Relaxed point defects in CuCdGaS3 (Cm)

Each is one defect in a periodic cell, named by the atoms that it adds and removes. Nearby atoms may have rearranged, and its site needn't be the most stable one. Unless it was free, the lattice is the bulk crystal's, which may come from another functional.

Cu in place of one S atom (Cd8Cu9Ga8S23, charge +3), loosely relaxed in r2SCAN:
48
Lattice="2.3678 7.6942 -5.0173 2.3678 -7.6942 -5.0173 -10.4908 0 -4.9899" pbc="T T T"
Ga -5.066 -2.496 -12.072
Ga -5.065 2.5 -12.073
S -2.962 -1.901 -11.906
S -2.961 1.906 -11.908
S -5.906 -3.982 -10.6
S -5.908 3.984 -10.6
Cu -1.683 -1.94 -9.991
Cu -1.682 1.943 -9.991
S -2.052 -3.869 -8.887
S -8.53 -1.961 -8.852
S -2.073 0.001 -8.888
S -8.527 1.959 -8.854
S -2.056 3.872 -8.888
S -8.628 -5.777 -8.818
S -8.625 5.776 -8.822
Cd 1.604 -2.098 -8.495
Cd 1.602 2.097 -8.495
Cd -4.478 -3.881 -8.431
Cd -4.483 3.886 -8.43
Cu 3.343 -0.004 -8.035
Cd -4.307 0.003 -7.863
S 1.241 0.001 -6.981
S 1.101 -3.922 -6.919
S -5.321 -2.017 -6.926
Ga -1.084 -0.001 -6.859
S -5.323 2.022 -6.922
S 1.098 3.923 -6.923
Ga -1.171 -3.851 -6.831
Ga -7.573 -1.834 -6.828
Ga -7.574 1.835 -6.829
Ga -1.174 3.85 -6.832
S -1.875 -5.782 -5.702
S -1.797 -1.901 -5.67
S -1.793 1.9 -5.669
S -1.876 5.78 -5.701
S -8.249 0 -5.607
Cu -10.448 0.002 -5.068
Cu 2.357 3.833 -5.05
Cu 2.361 -3.838 -5.044
Cu -4.014 -1.901 -5.026
Cu -4.01 1.902 -5.024
Cu 1.898 -0.002 -4.841
S -4.499 0 -3.882
Cd -0.544 -1.888 -3.446
Cd -6.951 0.002 -3.401
Cd -0.54 1.89 -3.445
Ga -3.52 -0.001 -1.864
S -1.255 0.002 -1.929

Cu in place of one S atom (Cd8Cu9Ga8S23, charge -1), relaxed in r2SCAN:
48
Lattice="2.3678 7.6942 -5.0173 2.3678 -7.6942 -5.0173 -10.4908 0 -4.9899" pbc="T T T"
Cu -5.733 -0.002 -14.993
S -3.014 -1.943 -11.943
S -2.969 1.961 -11.949
Ga -5.363 -1.93 -11.569
Ga -5.291 1.933 -11.518
Cu -6.313 0.004 -10.729
S -5.867 -4.069 -10.648
S -5.847 4.07 -10.642
Cu -1.681 -1.931 -10.085
Cu -1.658 1.943 -10.076
Cu -8.067 3.928 -10.056
Cu -8.083 -3.953 -10.025
S -2.11 -3.855 -8.912
S -8.513 -1.988 -8.902
S -2.115 0.006 -8.941
S -8.503 1.976 -8.91
S -2.118 3.866 -8.917
Cd -4.66 0.044 -8.817
S -8.48 5.771 -8.8
S -8.459 -5.8 -8.745
Cd 1.93 -1.937 -8.479
Cd 1.943 1.93 -8.477
Cd -4.607 -3.873 -8.442
Cd -4.61 3.898 -8.419
S -5.241 -1.826 -7.075
S 1.146 -3.848 -6.975
S 1.093 -0.004 -7.011
S -5.247 1.859 -7.045
S 1.14 3.843 -6.992
Ga -1.13 -3.861 -6.894
Ga -7.5 -1.856 -6.863
Ga -1.194 0.001 -6.905
Ga -7.506 1.861 -6.86
Ga -1.135 3.868 -6.9
S -1.784 -5.771 -5.662
S -1.815 -1.927 -5.683
S -8.232 0 -5.682
S -1.814 1.932 -5.687
S -1.798 5.773 -5.664
Cu -4.066 -1.899 -5.08
Cu -4.057 1.906 -5.063
Cu 1.832 -0.008 -4.865
S -4.534 0.001 -3.871
Cd -0.515 -1.921 -3.452
Cd -0.51 1.928 -3.456
Cd -7.046 -0.002 -3.353
Ga -3.511 -0.001 -1.866
S -1.226 0.005 -1.948

Cu in place of one S atom (Cd8Cu9Ga8S23, charge -3), loosely relaxed in r2SCAN:
48
Lattice="2.3678 7.6942 -5.0173 2.3678 -7.6942 -5.0173 -10.4908 0 -4.9899" pbc="T T T"
Cd -2.276 0 -13.367
S -2.966 -1.993 -12.002
S -2.969 1.991 -12.002
Ga -5.302 -1.878 -11.601
Ga -5.309 1.883 -11.609
Cu -6.53 0.002 -11.011
S -5.828 -3.989 -10.622
S -5.826 3.992 -10.621
Cu -8.049 -3.871 -10.085
Cu -1.722 -1.883 -10.055
Cu -1.725 1.89 -10.055
Cu -8.044 3.886 -10.079
Cu 4.715 0.003 -10.003
Cd -4.891 0.001 -9.139
S -2.435 0.005 -9
S -8.437 -5.722 -8.854
S -2.116 -3.853 -8.886
S -2.113 3.86 -8.886
S -8.573 -2.037 -8.785
S -8.571 2.049 -8.784
S -8.437 5.734 -8.847
Cd 1.954 -1.911 -8.453
Cd 1.954 1.918 -8.454
Cd -4.599 -3.78 -8.401
Cd -4.594 3.777 -8.401
Ga -0.827 -0.008 -7.276
S 1.103 -3.826 -6.972
S -5.281 -1.768 -7.049
S -5.282 1.768 -7.046
S 1.105 3.829 -6.966
Ga -1.186 -3.845 -6.828
Ga -7.511 -1.881 -6.78
S 1.891 0.003 -6.824
Ga -7.511 1.884 -6.779
Ga -1.184 3.845 -6.826
S -1.833 -1.975 -5.677
S -1.833 1.973 -5.681
S -1.822 -5.801 -5.622
S -8.249 0.001 -5.626
S -1.819 5.804 -5.622
Cu -4.061 -1.907 -5.082
Cu -4.061 1.914 -5.078
Cu 1.95 0.007 -4.522
S -4.517 0.003 -3.861
Cd -0.61 -1.956 -3.484
Cd -0.609 1.958 -3.489
S -1.247 0.003 -1.959
Ga -3.527 0.001 -1.84

Cu in place of one S atom (Cd8Cu9Ga8S23, charge +2, atomic moments summing to 0.7 μB), loosely relaxed in r2SCAN:
48
Lattice="2.3678 7.6942 -5.0173 2.3678 -7.6942 -5.0173 -10.4908 0 -4.9899" pbc="T T T"
Ga -4.951 -2.788 -12.361
S -2.95 -1.89 -11.923
S -2.984 1.884 -11.924
S -5.858 -3.974 -10.596
S -5.872 3.981 -10.622
Cu -1.694 -1.933 -10.006
Cu -1.72 1.941 -10.018
Cu -8.033 -3.852 -9.859
Cu -8.048 3.852 -9.919
S -2.016 -3.854 -8.873
S -2.087 0.003 -8.887
S -2.034 3.857 -8.875
S -8.549 -1.919 -8.816
S -8.541 1.945 -8.817
Cd 1.587 -2.116 -8.476
Cd 1.576 2.091 -8.487
Cd -4.445 -3.915 -8.393
Cd -4.473 3.905 -8.442
Cu 3.271 -0.026 -7.986
Cd -4.335 0.006 -7.896
Ga -7.316 -4.833 -7.441
S 1.176 -0.004 -6.958
S -5.323 -1.999 -6.919
S -5.319 2.016 -6.918
S 1.138 3.896 -6.86
Ga -1.13 -3.864 -6.817
S 1.149 -3.904 -6.83
Ga -7.589 -1.822 -6.777
Ga -1.123 -0.004 -6.843
Ga -7.581 1.837 -6.781
Ga -1.136 3.852 -6.825
S -1.887 -5.785 -5.706
S -1.807 -1.924 -5.662
S -1.798 1.916 -5.655
S -1.868 5.776 -5.699
S -8.27 0.008 -5.58
Cu -4.026 -1.911 -5.017
Cu -4.019 1.913 -5.017
Cu 1.835 0.012 -4.838
S 1.758 -5.872 -3.86
S -4.505 0.001 -3.886
S 1.797 5.835 -3.854
Cd -0.559 -1.929 -3.434
Cd -6.961 0.011 -3.386
Cd -0.55 1.926 -3.42
S -1.271 -0.005 -1.975
Ga -3.528 -0.001 -1.869
Cu 0.008 -0.01 -0.112

Cu in place of one S atom (Cd8Cu9Ga8S23, charge -2, atomic moments summing to 0.6 μB), relaxed in r2SCAN:
48
Lattice="2.3678 7.6942 -5.0173 2.3678 -7.6942 -5.0173 -10.4908 0 -4.9899" pbc="T T T"
Cu -5.741 -0.001 -15.002
Cd -2.311 0.003 -13.378
S -3.015 -1.948 -11.962
S -3.007 1.956 -11.96
Ga -5.392 -1.859 -11.602
Ga -5.38 1.861 -11.601
S -5.835 -4.024 -10.666
Cu -6.402 0.003 -10.74
S -5.829 4.025 -10.664
Cu -8.051 -3.889 -10.091
Cu -1.691 -1.923 -10.085
Cu -1.679 1.935 -10.086
Cu -8.043 3.892 -10.09
S -8.457 -5.738 -8.868
S -2.124 -3.846 -8.896
S -8.504 -1.987 -8.872
Cd -4.686 0.012 -8.9
S -2.114 0.008 -8.924
S -8.496 1.985 -8.875
S -2.123 3.854 -8.896
S -8.464 5.739 -8.868
Cd 1.965 -1.903 -8.466
Cd 1.974 1.904 -8.461
Cd -4.635 -3.85 -8.426
Cd -4.633 3.858 -8.419
S 1.131 -3.823 -7.002
S -5.229 -1.829 -7.018
S 1.153 0 -6.964
S -5.229 1.838 -7.01
S 1.132 3.823 -6.998
Ga -1.145 -3.852 -6.879
Ga -1.145 0.002 -6.924
Ga -1.144 3.855 -6.879
Ga -7.479 -1.868 -6.83
Ga -7.48 1.869 -6.829
S -1.809 -1.928 -5.666
S -8.226 0 -5.671
S -1.806 1.932 -5.664
S -1.795 5.777 -5.651
S -1.789 -5.774 -5.649
Cu -4.058 -1.903 -5.042
Cu -4.055 1.912 -5.037
Cu 1.829 -0.001 -4.804
S -4.533 0.004 -3.858
Cd -0.508 -1.939 -3.447
Cd -0.501 1.938 -3.446
S -1.231 0.001 -1.961
Ga -3.514 0.001 -1.857

Cu in place of one S atom (Cd8Cu9Ga8S23, charge -4, atomic moments summing to 0.6 μB), loosely relaxed in r2SCAN:
48
Lattice="2.3678 7.6942 -5.0173 2.3678 -7.6942 -5.0173 -10.4908 0 -4.9899" pbc="T T T"
Ga -5.233 -1.731 -11.753
Ga -5.241 1.735 -11.762
Cu -6.468 0.001 -10.945
S -5.83 -3.853 -10.659
S -5.828 3.857 -10.66
Cu -8.039 -3.797 -10.117
Cu -1.745 -1.834 -10.069
Cu -1.744 1.839 -10.073
Cu -8.034 3.812 -10.111
Cu -8.296 0.009 -9.368
S -8.452 -5.693 -8.973
S -2.605 0.005 -9.033
S -8.453 5.705 -8.966
S -2.111 -3.816 -8.88
Cd -5.137 0.003 -8.881
S -2.107 3.818 -8.882
S -8.618 -2.054 -8.724
S -8.62 2.068 -8.72
Cd -4.612 -3.718 -8.456
Cd -4.606 3.714 -8.457
Cd 1.97 -1.831 -8.418
Cd 1.973 1.844 -8.418
Ga -0.823 -0.024 -7.472
S -5.266 -5.691 -7.056
S -5.261 5.689 -7.056
S 1.082 -3.79 -6.993
S 1.087 3.8 -6.989
S -5.315 -1.845 -6.923
S -5.317 1.846 -6.921
Ga -1.196 -3.829 -6.819
Ga -1.192 3.829 -6.82
Ga -7.561 -1.941 -6.713
S 1.933 0.007 -6.709
Ga -7.563 1.945 -6.713
S -1.827 -1.956 -5.691
S -1.821 1.953 -5.697
S -1.823 -5.801 -5.61
S -8.249 0.001 -5.606
S -1.822 5.801 -5.61
Cu -4.027 -1.943 -5.012
Cu -4.021 1.95 -5.016
S -4.459 0.004 -3.852
Cd -0.634 -1.972 -3.489
Cd -0.638 1.981 -3.49
Cd -6.953 0 -3.376
S -1.259 0.004 -1.989
Ga -3.525 0 -1.811
Cu -0.023 0.002 -0.016

Cu in place of one Ga atom (Cd8Cu9Ga7S24, charge -2), relaxed in r2SCAN:
48
Lattice="2.3678 7.6942 -5.0173 2.3678 -7.6942 -5.0173 -10.4908 0 -4.9899" pbc="T T T"
S -2.959 -1.902 -11.957
S -2.959 1.896 -11.956
Ga -5.221 -1.927 -11.878
Ga -5.222 1.922 -11.879
S -5.889 -3.865 -10.672
S -5.895 -0.003 -10.659
S -5.89 3.859 -10.672
Cu -1.658 -1.951 -10.024
Cu -1.66 1.953 -10.026
S -8.575 -5.79 -8.871
S -2.127 -3.871 -8.879
S -8.567 -1.94 -8.892
S -2.116 -0.001 -8.892
S -8.568 1.933 -8.893
S -2.129 3.868 -8.878
S -8.574 5.785 -8.87
Cd 1.766 -1.956 -8.527
Cd 1.765 1.949 -8.528
Cd -4.586 -3.895 -8.442
Cd -4.58 -0.004 -8.438
Cd -4.588 3.89 -8.442
S 1.104 -3.851 -6.976
S -5.315 -1.947 -6.984
S 1.121 -0.003 -6.999
S -5.318 1.941 -6.988
S 1.104 3.843 -6.976
Ga -7.586 -1.913 -6.872
Ga -1.152 -0.002 -6.853
Ga -7.589 1.907 -6.874
Ga -1.181 -3.904 -6.818
Ga -1.182 3.898 -6.816
S -1.841 -5.764 -5.677
S -1.818 -1.92 -5.669
S -8.235 -0.003 -5.654
S -1.82 1.914 -5.668
S -1.84 5.758 -5.676
Cu 2.362 -3.873 -5.045
Cu -4.049 -1.885 -5.031
Cu 2.354 -0.004 -5.045
Cu -4.057 1.882 -5.032
Cu 2.361 3.868 -5.044
S -4.451 -0.002 -3.864
Cd -0.575 -1.848 -3.394
Cd -6.84 -0.003 -3.435
Cd -0.577 1.843 -3.395
S -1.274 -0.002 -1.929
Cu -3.554 0.002 -1.787
Cu 0.007 -0.001 -0.061

Cu in place of one Ga atom (Cd8Cu9Ga7S24, charge -1, atomic moments summing to 0.9 μB), relaxed in r2SCAN:
48
Lattice="2.3678 7.6942 -5.0173 2.3678 -7.6942 -5.0173 -10.4908 0 -4.9899" pbc="T T T"
S -2.961 -1.916 -11.972
S -2.961 1.908 -11.972
Ga -5.228 -1.93 -11.878
Ga -5.228 1.924 -11.877
S -5.892 -3.861 -10.671
S -5.895 -0.004 -10.666
S -5.893 3.856 -10.672
Cu -1.653 -1.94 -10.046
Cu -1.652 1.939 -10.048
S -8.57 -5.778 -8.875
S -2.122 -3.837 -8.878
S -8.566 -1.932 -8.883
S -2.108 -0.001 -8.892
S -8.568 1.926 -8.884
S -2.122 3.835 -8.878
S -8.571 5.773 -8.875
Cd 1.775 -1.932 -8.552
Cd 1.775 1.926 -8.551
Cd -4.58 -0.005 -8.454
Cd -4.594 -3.875 -8.448
Cd -4.595 3.868 -8.45
S 1.113 -3.817 -6.983
S -5.308 -1.932 -6.963
S 1.127 -0.004 -7.002
S -5.31 1.925 -6.966
S 1.111 3.812 -6.984
Ga -7.585 -1.918 -6.866
Ga -1.14 -0.002 -6.853
Ga -7.587 1.914 -6.867
Ga -1.163 -3.858 -6.82
Ga -1.165 3.854 -6.819
S -1.843 -5.753 -5.727
S -8.241 -0.002 -5.66
S -1.843 5.75 -5.727
S -1.832 -1.904 -5.648
S -1.833 1.9 -5.648
Cu 2.363 -3.859 -5.044
Cu -4.088 -1.892 -4.979
Cu -10.47 -0.002 -5.015
Cu 2.36 -0.003 -5.048
Cu -4.092 1.89 -4.98
Cu 2.36 3.853 -5.044
S -4.496 -0.001 -3.843
Cd -0.562 -1.875 -3.374
Cd -6.926 -0.005 -3.443
Cd -0.563 1.869 -3.375
S -1.24 -0.003 -1.905
Cu -3.503 -0.002 -1.823

Cd in place of one S atom (Cd9Cu8Ga8S23, charge +2), loosely relaxed in r2SCAN:
48
Lattice="2.3678 7.6942 -5.0173 2.3678 -7.6942 -5.0173 -10.4908 0 -4.9899" pbc="T T T"
Cu -5.746 0.001 -14.954
Cd -2.869 -0.003 -13.412
S -2.936 -1.969 -11.916
S -2.931 1.965 -11.919
Ga -5.232 -1.957 -11.827
Ga -5.226 1.954 -11.821
S -5.88 -0.002 -10.671
S -5.882 -3.868 -10.643
S -5.879 3.865 -10.639
Cu -8.098 -3.853 -10.01
Cu -1.626 -1.921 -10.021
Cu -8.086 0.001 -10.011
Cu -1.626 1.918 -10.023
Cu -8.093 3.851 -10.01
S -8.504 -1.927 -8.88
S -2.075 -0.001 -8.885
S -8.502 1.928 -8.879
S -8.522 5.756 -8.853
S -8.516 -5.757 -8.846
S -2.133 -3.797 -8.814
S -2.129 3.796 -8.816
Cd 1.859 -1.899 -8.46
Cd -4.541 -0.003 -8.529
Cd 1.865 1.901 -8.456
Cd -4.615 -3.851 -8.446
Cd -4.61 3.85 -8.442
S 1.179 -3.83 -6.964
S 1.183 3.834 -6.964
Ga -7.572 -1.954 -6.854
S -5.286 -1.87 -6.947
Ga -1.093 0.002 -6.873
S 1.158 0.001 -6.947
S -5.282 1.867 -6.947
Ga -7.567 1.952 -6.854
Ga -1.06 -3.872 -6.828
Ga -1.056 3.875 -6.831
S -1.8 -5.774 -5.671
S -8.258 0 -5.742
S -1.802 5.774 -5.675
S -1.738 -1.921 -5.624
S -1.735 1.926 -5.625
Cu -3.885 -2.43 -5.316
Cu -3.882 2.437 -5.317
Cd -4.369 0.004 -4.361
Cd -0.458 -1.905 -3.365
Cd -0.456 1.909 -3.362
S -1.236 0.001 -1.901
Ga -3.505 0.001 -1.846

Cd in place of one S atom (Cd9Cu8Ga8S23, charge -2), loosely relaxed in r2SCAN:
48
Lattice="2.3678 7.6942 -5.0173 2.3678 -7.6942 -5.0173 -10.4908 0 -4.9899" pbc="T T T"
Cu -5.782 0.004 -14.907
S -2.842 -2.001 -12.021
S -2.861 1.986 -12.01
Ga -5.129 -1.952 -11.517
Ga -5.16 1.953 -11.534
Cd -6.833 -0.011 -11.277
S -5.82 -4.034 -10.662
S -5.82 4.037 -10.66
Cu -8.044 -3.872 -10.106
Cu -1.622 -1.912 -10.07
Cu -1.622 1.914 -10.07
Cu -8.04 3.89 -10.093
Cd -4.764 -0.008 -9.301
S -2.246 0.004 -8.985
S -2.109 -3.846 -8.915
S -8.589 -1.988 -8.88
S -8.587 2 -8.879
S -2.097 3.848 -8.917
S -8.384 -5.696 -8.812
S -8.376 5.713 -8.799
Cd -4.594 -3.772 -8.437
Cd 2.013 -1.884 -8.415
Cd 2.007 1.887 -8.416
Cd -4.58 3.752 -8.448
S -5.281 -1.747 -7.115
S -5.282 1.741 -7.115
S 1.122 -3.824 -7.001
Ga -1.359 0.002 -6.964
S 0.915 0 -7.013
S 1.125 3.826 -6.991
Ga -1.156 -3.852 -6.881
Ga -7.517 -1.852 -6.871
Ga -7.516 1.855 -6.871
Ga -1.152 3.851 -6.879
S -1.897 -1.966 -5.677
S -8.271 0.001 -5.688
S -1.901 1.968 -5.675
S -1.753 -5.779 -5.629
S -1.748 5.779 -5.626
Cu -4.15 -1.899 -5.108
Cu -4.156 1.904 -5.107
Cu 1.603 0.008 -4.782
S -4.511 0.002 -3.869
Cd -0.593 -1.926 -3.469
Cd -0.592 1.923 -3.472
Cd -7.021 -0.001 -3.418
S -1.231 0.001 -1.925
Ga -3.512 0 -1.847

Cd in place of one S atom (Cd9Cu8Ga8S23, charge -4), loosely relaxed in r2SCAN:
48
Lattice="2.3678 7.6942 -5.0173 2.3678 -7.6942 -5.0173 -10.4908 0 -4.9899" pbc="T T T"
Ga -5.106 -1.8 -12.021
Ga -5.108 1.804 -12.028
S -5.864 -3.753 -10.703
Cd -6.181 0.005 -10.697
S -5.858 3.759 -10.704
Cu -8.055 -3.709 -10.146
Cu -1.756 -1.804 -10.109
Cu -1.746 1.813 -10.116
Cu -8.046 3.723 -10.143
Cu -8.283 0.009 -9.312
S -8.489 -5.661 -9.101
S -2.717 0.009 -9.101
S -8.495 5.67 -9.093
S -2.081 -3.768 -8.865
S -2.078 3.768 -8.867
S -8.689 -2.06 -8.681
S -8.695 2.075 -8.677
Cd -4.579 -3.59 -8.553
Cd -4.574 3.591 -8.55
Cd 1.963 -1.788 -8.388
Cd 1.975 1.8 -8.385
Cd -5.216 0.009 -8.333
Ga -0.861 -0.034 -7.646
S -5.154 -5.623 -7.169
S -5.154 5.627 -7.169
S 1.062 -3.76 -7.008
S 1.069 3.768 -7.006
Ga -1.205 -3.802 -6.794
Ga -1.199 3.798 -6.796
Ga -7.634 -1.982 -6.678
S -5.363 -1.997 -6.742
Ga -7.637 1.987 -6.677
S -5.366 2.007 -6.735
S 1.861 0.007 -6.638
S -1.834 -1.917 -5.712
S -1.826 1.91 -5.718
S -1.82 -5.797 -5.601
S -8.256 0.001 -5.6
S -1.823 5.794 -5.605
Cu -3.973 -1.971 -4.908
Cu -3.963 1.973 -4.912
S -4.425 0.002 -3.835
Cd -0.696 -1.986 -3.489
Cd -0.704 1.992 -3.488
Cd -6.914 0.003 -3.417
S -1.276 0.002 -2.004
Ga -3.529 -0.001 -1.786
Cu -0.014 0 -0.066

Cd in place of one S atom (Cd9Cu8Ga8S23, charge +1, atomic moments summing to 0.6 μB), relaxed in r2SCAN:
48
Lattice="2.3678 7.6942 -5.0173 2.3678 -7.6942 -5.0173 -10.4908 0 -4.9899" pbc="T T T"
Cu -5.743 0 -14.903
S -2.947 -1.933 -11.908
S -2.942 1.926 -11.913
Ga -5.22 -1.945 -11.822
Ga -5.214 1.941 -11.82
S -5.875 -3.882 -10.65
S -5.885 -0.002 -10.658
S -5.871 3.878 -10.648
Cu -8.091 -3.865 -10.018
Cu -1.614 -1.935 -10.019
Cu -8.095 0 -10.007
Cu -1.617 1.937 -10.02
Cu -8.087 3.864 -10.018
S -8.511 -1.937 -8.894
S -2.066 0.001 -8.88
S -8.509 1.938 -8.894
S -8.53 -5.752 -8.83
S -2.133 -3.812 -8.815
S -2.133 3.813 -8.815
S -8.535 5.751 -8.834
Cd 1.843 -1.907 -8.457
Cd -4.532 -0.003 -8.519
Cd 1.849 1.909 -8.454
Cd -4.623 -3.902 -8.444
Cd -4.621 3.898 -8.439
S 1.162 -3.838 -6.962
S -5.3 -1.897 -6.992
S -5.299 1.89 -6.989
S 1.166 3.843 -6.963
Ga -7.59 -1.921 -6.858
Ga -1.108 0.003 -6.86
S 1.145 0.001 -6.945
Ga -7.589 1.918 -6.857
Ga -1.082 -3.889 -6.813
Ga -1.078 3.892 -6.814
S -1.787 -5.781 -5.66
S -8.321 -0.001 -5.737
S -1.786 5.787 -5.665
S -1.753 -1.922 -5.62
S -1.75 1.927 -5.62
Cu -3.91 -2.405 -5.329
Cu -3.91 2.405 -5.328
Cd -4.585 -0.001 -4.299
Cd -0.464 -1.892 -3.367
Cd -7.227 -0.007 -3.442
Cd -0.462 1.9 -3.366
Ga -3.415 0.007 -1.936
S -1.142 0.004 -1.862

Cd in place of one S atom (Cd9Cu8Ga8S23, charge -1, atomic moments summing to 0.5 μB), loosely relaxed in r2SCAN:
48
Lattice="2.3678 7.6942 -5.0173 2.3678 -7.6942 -5.0173 -10.4908 0 -4.9899" pbc="T T T"
S -3.01 -1.967 -12.025
S -3.015 1.956 -12.021
Ga -5.358 -1.992 -11.799
Ga -5.367 1.99 -11.808
S -5.882 -4.029 -10.711
S -5.881 4.026 -10.715
Cd -6.24 0.003 -10.529
Cu -1.719 -1.929 -10.126
Cu -1.716 1.928 -10.128
S -8.525 -5.717 -8.978
S -8.523 5.73 -8.97
S -2.135 -3.828 -8.919
S -8.528 -1.98 -8.912
S -2.08 0 -8.946
S -8.53 1.995 -8.908
S -2.131 3.824 -8.918
Cd -4.633 -3.862 -8.501
Cd 1.908 -1.902 -8.532
Cd 1.906 1.912 -8.53
Cd -4.63 3.849 -8.507
Cd -4.549 -0.008 -8.414
S 1.103 -3.806 -7.057
S 1.12 0.003 -7.009
S 1.104 3.814 -7.05
Ga -1.165 -3.845 -6.906
S -5.265 -1.962 -6.932
Ga -7.523 -1.863 -6.863
Ga -1.154 -0.001 -6.925
Ga -7.524 1.863 -6.861
S -5.265 1.954 -6.934
Ga -1.164 3.845 -6.902
S -1.831 -5.773 -5.704
S -1.823 -1.918 -5.694
S -8.257 -0.001 -5.709
S -1.82 1.916 -5.693
S -1.83 5.773 -5.701
Cu 2.4 -3.854 -5.174
Cu 2.405 3.871 -5.168
Cu -4.039 -1.926 -4.995
Cu -4.038 1.925 -5.001
Cu 1.699 0.009 -4.801
S -4.543 0 -3.885
Cd -0.539 -1.936 -3.47
Cd -0.539 1.938 -3.466
Cd -7.05 -0.003 -3.397
S -1.258 0 -2
Ga -3.534 -0.001 -1.886
Cu -0.013 0.003 -0.04

Cd in place of one S atom (Cd9Cu8Ga8S23, charge -3, atomic moments summing to 0.6 μB), loosely relaxed in r2SCAN:
48
Lattice="2.3678 7.6942 -5.0173 2.3678 -7.6942 -5.0173 -10.4908 0 -4.9899" pbc="T T T"
Ga -5.194 1.917 -11.857
Ga -5.185 -1.907 -11.847
S -5.856 -3.897 -10.674
Cd -6.332 0.007 -10.698
S -5.851 3.905 -10.674
Cu -1.729 -1.871 -10.099
Cu -1.727 1.876 -10.106
Cu -8.054 3.81 -10.139
S -2.543 0.007 -9.101
S -8.469 -5.685 -8.999
S -8.467 5.701 -8.989
S -2.087 -3.81 -8.88
S -2.083 3.812 -8.882
S -8.642 -2.064 -8.751
S -8.642 2.078 -8.747
Cd -4.572 -3.698 -8.513
Cd -4.93 0.007 -8.471
Cd -4.567 3.693 -8.513
Cd 1.961 -1.852 -8.428
Cd 1.963 1.861 -8.425
Ga -0.846 -0.027 -7.452
S -5.241 -5.657 -7.093
S -5.234 5.655 -7.093
S 1.081 -3.796 -7.014
S 1.087 3.802 -7.004
Ga -1.193 -3.824 -6.815
Ga -7.577 -1.915 -6.754
S -5.319 -1.936 -6.844
Ga -7.582 1.922 -6.75
S -5.324 1.942 -6.838
Ga -1.189 3.818 -6.816
S 1.784 0.004 -6.735
S -1.823 -1.93 -5.715
S -1.82 1.922 -5.722
S -1.818 -5.794 -5.611
S -8.255 0.001 -5.629
S -1.817 5.79 -5.613
Cu 2.426 -3.793 -5.162
Cu -3.989 -1.933 -4.958
Cu -3.984 1.938 -4.96
Cu 1.896 0.009 -4.419
S -4.469 0.002 -3.835
Cd -0.669 -1.956 -3.494
Cd -0.672 1.959 -3.5
Cd -6.965 0.001 -3.382
S -1.263 0.004 -1.975
Ga -3.529 -0.001 -1.8
Cu -0.016 0.004 -0.019

Cd in place of one Ga atom (Cd9Cu8Ga7S24, charge -1), loosely relaxed in r2SCAN:
48
Lattice="2.3678 7.6942 -5.0173 2.3678 -7.6942 -5.0173 -10.4908 0 -4.9899" pbc="T T T"
Ga -5.225 -1.927 -11.862
S -2.966 -1.912 -11.944
Ga -5.225 1.92 -11.862
S -2.966 1.905 -11.945
S -5.889 -3.872 -10.687
S -5.898 -0.004 -10.662
S -5.89 3.864 -10.687
Cu -8.106 -3.881 -10.03
Cu -1.743 -1.97 -9.991
Cu -1.746 1.97 -9.994
Cu -8.108 3.875 -10.03
S -8.554 -5.786 -8.864
S -2.15 -3.895 -8.858
S -8.537 -1.945 -8.91
S -2.118 -0.001 -8.901
S -8.537 1.938 -8.911
S -2.152 3.892 -8.858
S -8.553 5.781 -8.864
Cd -4.613 -3.91 -8.462
Cd -4.615 3.905 -8.462
Cd 1.825 -1.967 -8.445
Cd -4.585 -0.003 -8.449
Cd 1.824 1.963 -8.444
S 1.099 -3.871 -6.951
S -5.317 -1.959 -7.024
S 1.121 -0.002 -6.989
S -5.317 1.954 -7.024
S 1.098 3.867 -6.951
Ga -7.579 -1.921 -6.883
Ga -1.15 -0.002 -6.871
Ga -7.579 1.912 -6.884
Ga -1.18 -3.83 -6.821
Ga -1.181 3.827 -6.823
S -1.831 -1.89 -5.669
S -8.209 -0.004 -5.676
S -1.831 1.886 -5.669
S -1.892 -5.584 -5.543
S -1.892 5.58 -5.544
Cu -4.063 -1.939 -5.09
Cu -4.064 1.936 -5.088
Cu -10.41 -0.001 -4.973
Cu 2.362 -0.004 -5.045
S -4.6 -0.002 -4.063
Cd -0.526 -1.917 -3.448
Cd -6.963 -0.004 -3.422
Cd -0.525 1.913 -3.449
S -1.043 -0.002 -1.962
Cd -3.545 -0.002 -1.819

Ga in place of one S atom (Cd8Cu8Ga9S23, charge +1), relaxed in r2SCAN:
48
Lattice="2.3678 7.6942 -5.0173 2.3678 -7.6942 -5.0173 -10.4908 0 -4.9899" pbc="T T T"
Cu -5.751 -0.004 -14.863
S -2.976 -1.911 -11.928
S -2.969 1.891 -11.938
Ga -5.252 -1.943 -11.824
Ga -5.246 1.929 -11.823
S -5.918 -0.006 -10.656
S -5.901 -3.885 -10.649
S -5.895 3.869 -10.646
Cu -1.647 -1.955 -10.031
Cu -1.655 1.958 -10.033
S -8.533 -1.945 -8.897
S -2.097 0.002 -8.887
S -8.531 1.937 -8.894
S -8.572 -5.748 -8.828
S -2.163 -3.842 -8.833
S -2.167 3.845 -8.833
S -8.574 5.741 -8.83
Cd 1.796 -1.897 -8.48
Cd -4.562 -0.007 -8.517
Cd 1.799 1.905 -8.47
Cd -4.658 -3.91 -8.434
Cd -4.661 3.893 -8.425
S 1.118 -3.822 -6.967
S -5.335 -1.902 -7
S -5.336 1.882 -6.99
S 1.121 3.835 -6.964
Ga -7.621 -1.929 -6.854
Ga -1.146 0.005 -6.861
S 1.106 0 -6.946
Ga -1.13 -3.886 -6.812
Ga -7.624 1.91 -6.85
Ga -1.127 3.897 -6.816
S -1.816 -5.792 -5.691
S -8.373 -0.012 -5.74
S -1.814 5.805 -5.702
S -1.808 -1.906 -5.615
S -1.807 1.918 -5.616
Cu -4.004 -2.232 -5.242
Cu -4.005 2.229 -5.239
Cu 2.367 -3.87 -5.041
Cu 2.357 -0.003 -5.019
Cu 2.375 3.862 -5.037
Ga -4.681 -0.005 -4.09
Cd -7.206 -0.018 -3.516
Cd -0.486 -1.906 -3.376
Cd -0.486 1.922 -3.379
Ga -3.311 0.018 -2.023
S -1.071 0.008 -1.848
